Computed properties of ZnLa2P2Te (P-6m2)

This crystal was derived from BeLa2P2Se (P-6m2; itself a randomly generated crystal) by replacing Se by Te, then replacing Be by Zn.

Method
The geometry is from PBE (VASP, 450 eV cutoff) under symmetry constraints. Single-point runs followed with the hybrid HSE06@PBE (GPAW). Values from the machine-learned potential PET-OMat-S follow a separate relaxation.

Computing times, on virtual CPUs of a shared server
Method | k-points | One run
PBE (VASP) | 6×6×3 | not given
HSE06@PBE (GPAW) | 4×4×2 | 7.4 min on 2 CPUs
PET-OMat-S | n/a | under 1 s on 1 CPU
One run is the wall time to compute the 6-atom cell from scratch, at fixed geometry with those k-points, plus any analysis of its bands, orbitals and charges, which differs between methods.

Spin-orbit coupling is left out of the properties listed below, though the crystal holds Te. The formation energy's elemental references include orthorhombic P.

Structure
data_ZnLa2P2Te
_symmetry_space_group_name_H-M 'P-6m2'
_symmetry_Int_Tables_number 187
_cell_length_a 4.596
_cell_length_b 4.596
_cell_length_c 11.037
_cell_angle_alpha 90
_cell_angle_beta 90
_cell_angle_gamma 120
loop_
_atom_site_label
_atom_site_fract_x
_atom_site_fract_y
_atom_site_fract_z
Zn1 0.6667 0.3333 0.5
P1 0.6667 0.3333 0.2995
Te1 0 0 0
La1 0.3333 0.6667 0.1976

Properties
Property | Method and value
Band gap (eV) | PBE gives 1.23, HSE06@PBE gives 1.87
Formation energy (eV/atom) | PBE gives −1.048, PET-OMat-S gives −1.059
Volume per atom (Å³) | PBE gives 33.65, PET-OMat-S gives 33.62
Bulk modulus (GPa) | PET-OMat-S gives 46
Harmonic-mean electron mass (m_e) | PBE gives 0.615

In PBE the gap is indirect; the valence edge is mainly Te p and P p; the conduction edge is mainly La d. RevPBE in the program GPAW has no result, as it didn't converge within the allowed steps.

Stability
At 0 K, PBE finds almost no stiffness against one strain.